Relaxed surfaces of NiTiO3 (R3c)

Miller indices refer to the conventional cell with roughly a = 5.0 Å, c = 13.7 Å. A slab's termination, or an adsorbate's site, needn't be the most stable one. Unless it was free, the lattice is the bulk crystal's, which may come from another functional.

A (10-14) slab (16 Ni, 48 O and 16 Ti atoms), relaxed in r2SCAN with the first 36 atoms held:
80
Lattice="8.9231 0 0 3.3185 8.2831 0 0 0 25.5117" pbc="T T F"
O 9.056 1.118 10.809
O 4.148 1.779 10.809
O 6.254 5.26 10.809
O 10.269 5.92 10.809
Ni 2.119 1.434 11.072
Ni 5.18 3.505 11.072
Ni 8.24 5.576 11.072
Ni 11.301 7.646 11.072
Ti 4.732 0.183 11.554
Ti 7.793 2.254 11.554
Ti 1.93 4.325 11.554
Ti 4.991 6.396 11.554
O 6.528 0.554 11.836
O 8.805 3.783 11.836
O 3.726 4.696 11.836
O 6.003 7.925 11.836
O 2.097 2.565 12.756
O 6.222 3.063 12.756
O 8.217 6.707 12.756
O 3.419 7.204 12.756
O 4.337 0.943 13.512
O 8.351 1.604 13.512
O 10.457 5.085 13.512
O 5.549 5.745 13.512
Ni 6.323 1.259 13.775
Ni 9.383 3.33 13.775
Ni 3.521 5.401 13.775
Ni 6.581 7.472 13.775
Ti 0.013 0.009 14.256
Ti 3.073 2.079 14.256
Ti 6.134 4.15 14.256
Ti 9.194 6.221 14.256
O 1.808 0.379 14.538
O 4.085 3.608 14.538
O 7.929 4.521 14.538
O 10.206 7.75 14.538
O 2.499 2.806 7.402
O 3.859 7.575 7.421
O 4.836 1.16 8.081
O 8.614 2.011 8.082
O 10.98 5.43 8.139
O 6.129 6.17 8.156
Ni 9.885 3.571 8.32
Ni 4.043 5.867 8.285
Ni 6.692 1.519 8.515
Ni 7.001 7.873 8.489
Ti 0.43 0.442 8.692
Ti 3.53 2.366 8.686
O 4.735 3.979 8.892
O 8.445 4.901 8.947
Ti 6.529 4.694 9.031
Ti 9.851 6.391 9.034
O 10.659 8.071 9.101
O 2.304 0.762 9.155
O 6.796 2.767 10.033
O 2.013 3.29 10.049
O 8.12 7.339 10.026
O 4.01 6.83 10.073
O 6.271 2.418 15.413
O 1.546 2.869 15.433
O 3.429 6.478 15.405
O 7.685 7.05 15.37
O 8.586 0.753 16.134
O 5.759 4.919 16.207
O 9.745 5.661 16.232
Ni 10.836 7.401 16.389
Ni 1.569 0.8 16.495
O 3.511 1.343 16.459
Ni 4.614 3.112 16.549
Ni 7.693 5.341 16.563
Ti 10.257 4.017 16.818
Ti 4.328 5.864 16.893
Ti 7.887 8.08 16.955
Ti 7.134 2.079 17.053
O 6.329 0.269 17.326
O 8.602 3.408 17.398
O 3.098 4.399 17.404
O 4.677 7.427 17.554
O 5.882 2.766 18.005
O 7.496 6.752 17.966

A (11-20) slab (10 Ni, 30 O and 10 Ti atoms), relaxed in r2SCAN:
50
Lattice="5.4417 0 0 0.8465 7.3417 0 0 0 26.6005" pbc="T T F"
O 5.076 6.691 7.423
O 1.325 3.984 7.546
O 2.617 1.738 7.676
Ni 1.097 5.794 8.286
Ti 3.762 7.34 8.314
Ni 0.76 2.203 8.371
Ti 2.869 3.571 8.438
O 3.075 5.451 8.847
O 0.791 0.335 9.094
O 4.611 3.003 9.248
O 1.883 2.974 9.94
O 3.59 0.338 10.01
O 5.827 5.419 10.116
Ti 0.06 0.037 10.745
Ni 3.514 2.171 10.822
Ti 5.771 3.72 10.845
Ni 3.899 5.855 10.755
O 5.402 1.731 11.512
O 3.942 4.018 11.65
O 2.322 6.648 11.74
O 5.022 6.642 12.356
O 1.215 4.003 12.457
O 2.664 1.727 12.607
Ni 0.764 2.175 13.311
Ti 3.159 3.667 13.346
Ni 1.187 5.845 13.289
Ti 3.582 7.338 13.254
O 3.088 5.398 13.995
O 0.791 0.332 14.144
O 4.598 2.971 14.244
O 1.899 2.976 14.861
O 3.518 0.347 14.951
O 5.825 5.402 15.089
Ti 5.347 0.048 15.755
Ni 3.476 2.184 15.845
Ni 3.937 5.841 15.778
Ti 0.483 3.707 15.855
O 5.404 1.748 16.485
O 4.013 4.009 16.591
O 2.306 6.644 16.66
O 5.034 6.673 17.353
O 1.214 4.005 17.506
O 2.651 1.779 17.754
Ni 1.182 5.872 18.23
Ti 3.291 7.24 18.162
Ni 0.674 2.122 18.314
Ti 3.337 3.668 18.286
O 3.04 5.407 18.925
O 0.902 0.312 19.055
O 4.652 3.019 19.177

A (10-14) slab (8 Ni, 24 O and 8 Ti atoms, net moment 1.2 μB), relaxed in r2SCAN with the first 16 atoms held:
40
Lattice="5.0005 0 0 0 7.3903 0 0 0 24.5913" pbc="T T F"
O 4.149 0.737 10.809
O 0.851 4.432 10.809
Ni 0 2.559 11.072
Ni 0 6.254 11.072
Ti 2.5 0.327 11.554
Ti 2.5 4.022 11.554
O 1.801 2.022 11.836
O 3.199 5.717 11.836
O 4.051 3.174 12.756
O 0.95 6.869 12.756
O 3.352 0.425 13.512
O 1.649 4.12 13.512
Ni 2.5 2.247 13.775
Ni 2.5 5.943 13.775
Ti 0 0.015 14.256
Ti 0 3.711 14.256
O 4.048 3.635 7.491
O 1.036 7.299 7.53
O 3.301 0.964 8.169
O 1.725 4.802 8.183
Ni 2.544 2.914 8.376
Ni 2.491 6.6 8.375
Ti 0.03 4.306 8.748
Ti 5 0.606 8.776
O 0.78 2.348 9.129
O 4.191 6.046 9.124
O 3.45 3.458 10.104
O 1.547 7.149 10.098
O 0.696 1.71 14.52
O 4.275 5.406 14.568
O 3.423 2.857 15.544
O 1.51 6.545 15.556
O 4.167 0.114 16.364
O 0.767 3.815 16.391
Ni 4.836 5.576 16.505
Ni 4.995 1.952 16.57
Ti 2.517 7.085 16.937
Ti 2.443 3.339 16.954
O 1.861 1.392 17.437
O 3.028 5.118 17.438

A (10-14) slab (8 Ni, 24 O and 8 Ti atoms, net moment 0.8 μB), relaxed in r2SCAN with the first 16 atoms held:
40
Lattice="5.0005 0 0 0 7.3903 0 0 0 24.5913" pbc="T T F"
O 4.149 0.737 10.809
O 0.851 4.432 10.809
Ni 0 2.559 11.072
Ni 0 6.254 11.072
Ti 2.5 0.327 11.554
Ti 2.5 4.022 11.554
O 1.801 2.022 11.836
O 3.199 5.717 11.836
O 4.051 3.174 12.756
O 0.95 6.869 12.756
O 3.352 0.425 13.512
O 1.649 4.12 13.512
Ni 2.5 2.247 13.775
Ni 2.5 5.943 13.775
Ti 0 0.015 14.256
Ti 0 3.711 14.256
O 4.05 3.636 7.489
O 1.038 7.301 7.529
O 3.303 0.963 8.169
O 1.726 4.805 8.185
Ni 2.545 2.915 8.376
Ni 2.492 6.6 8.374
Ti 0.032 4.306 8.748
Ti 0.001 0.607 8.775
O 0.781 2.348 9.13
O 4.192 6.046 9.124
O 3.45 3.458 10.104
O 1.547 7.149 10.098
O 0.708 1.709 14.537
O 4.286 5.405 14.548
O 3.449 2.852 15.555
O 1.535 6.546 15.557
O 4.191 0.116 16.375
O 0.793 3.812 16.382
Ni 0.073 1.919 16.542
Ni 4.889 5.598 16.528
Ti 2.451 3.353 16.948
Ti 2.539 7.059 16.944
O 1.913 1.4 17.446
O 3.06 5.103 17.448

A (11-26) slab (14 Ni, 42 O and 14 Ti atoms), relaxed in r2SCAN with the first 30 atoms held:
70
Lattice="7.3903 0 0 -3.3835 7.9729 0 0 0 27.1075" pbc="T T F"
O 6.029 1.086 11.215
Ti 0.639 1.839 11.243
Ti 4.334 1.839 11.243
O 3.797 6.159 11.281
O 4.744 3.643 11.384
O 0.102 3.241 12.333
O -1.05 5.67 12.436
O 1.048 0.54 12.502
Ni -0.513 7.623 12.543
Ni 3.182 7.623 12.543
O 2.645 4.354 12.91
Ti 0.95 5.108 12.938
Ti 4.645 5.108 12.938
O 3.797 1.454 12.977
O 1.36 6.911 13.08
O 4.109 6.51 14.028
O 6.341 0.965 14.131
Ni -0.513 2.919 14.238
Ni 3.182 2.919 14.238
O 5.055 3.809 14.198
Ti 0.95 0.403 14.633
Ti 4.645 0.403 14.633
O -0.738 7.623 14.605
O 0.414 4.723 14.672
O 1.36 2.207 14.775
O 4.109 1.806 15.723
O 2.957 4.234 15.826
Ni -0.201 6.187 15.934
Ni 3.494 6.187 15.934
O 1.672 7.077 15.893
O 5.772 3.368 7.2
O 2.054 2.729 7.66
Ti 4.042 3.3 7.901
Ti 0.237 3.533 7.891
O 0.584 5.224 7.989
O 3.71 4.737 8.88
O 4.396 1.944 9.043
O 2.344 7.171 9
Ni 2.465 1.276 9.131
Ni 6.207 1.075 9.234
O 0.698 0.426 9.472
O -0.246 2.926 9.544
Ti 0.71 6.468 9.522
O -1.354 5.966 9.58
Ti 4.326 6.509 9.596
O 3.464 0.037 10.473
O 2.33 2.449 10.708
O 1.095 5.228 10.767
Ni -0.838 4.408 10.857
Ni 2.908 4.363 10.865
O 0.426 0.047 16.339
O -0.733 2.898 16.313
Ti 1.254 3.616 16.418
Ti 4.939 3.696 16.371
O -2.008 5.46 16.419
O 0.656 5.053 17.447
Ni 3.539 1.509 17.646
O 1.698 2.364 17.562
O -0.397 7.54 17.572
Ni -0.21 1.456 17.665
O 3.297 6.223 17.927
O 4.338 3.291 18.047
Ti 1.542 7.031 18.12
Ti -2.191 7.089 18.134
O 5.363 0.798 18.166
Ni 3.874 4.789 19.004
O 0.643 0.412 19.074
Ni -0.125 5.179 19.218
O -1.88 5.65 19.375
O 1.203 6.327 19.73

A (11-23) slab (10 Ni, 30 O and 10 Ti atoms), relaxed in r2SCAN with the first 20 atoms held:
50
Lattice="5.4417 0 0 2.2976 8.3509 0 0 0 26.2614" pbc="T T F"
Ti 0.867 1.259 11.083
O 4.375 1.882 11.746
O 5.8 7.237 11.833
Ni 3.899 6.413 11.926
O 5.017 4.667 11.967
O 1.654 2.598 12.097
Ti 3.588 3.504 12.182
O 2.297 5.207 12.231
O 3.079 8.227 12.317
Ni 4.322 0.308 13.025
Ti 6.309 5.75 13.281
O 4.375 6.373 13.944
O 3.502 3.378 14.031
Ni 1.601 2.554 14.124
O 2.72 0.808 14.165
O 7.096 7.09 14.295
O 5.441 1.347 14.429
Ti 3.588 7.996 14.38
O 6.223 4.368 14.515
Ni 4.322 4.8 15.223
O 0.724 1.445 7.341
O 1.957 4.266 7.539
O 4.526 4.14 7.719
Ti 6.034 3.119 7.908
Ni 1.072 0.026 8.513
Ti 3.212 4.911 8.681
O 4.11 6.632 9.201
O 4.903 0.197 9.643
O 6.841 5.809 9.633
O 5.781 2.77 9.726
Ni 3.905 1.918 9.819
O 2.272 0.762 9.937
Ti 5.869 7.23 9.985
O 3.104 3.72 10.093
Ni 1.209 4.194 10.843
Ti 3.995 1.836 15.539
O 2.115 2.438 16.137
O 3.419 7.855 16.161
Ni 7.007 7.057 16.285
O 4.777 3.239 16.531
O 2.715 5.353 16.525
O 3.911 0.464 16.688
Ti 1.311 4.074 16.717
O 5.533 5.813 16.709
Ni 2.055 0.778 17.305
Ti 4.046 6.246 17.809
O 1.187 3.595 18.384
Ni 4.768 3.529 18.474
O 4.106 7.813 18.605
O 3.962 5.009 19.069
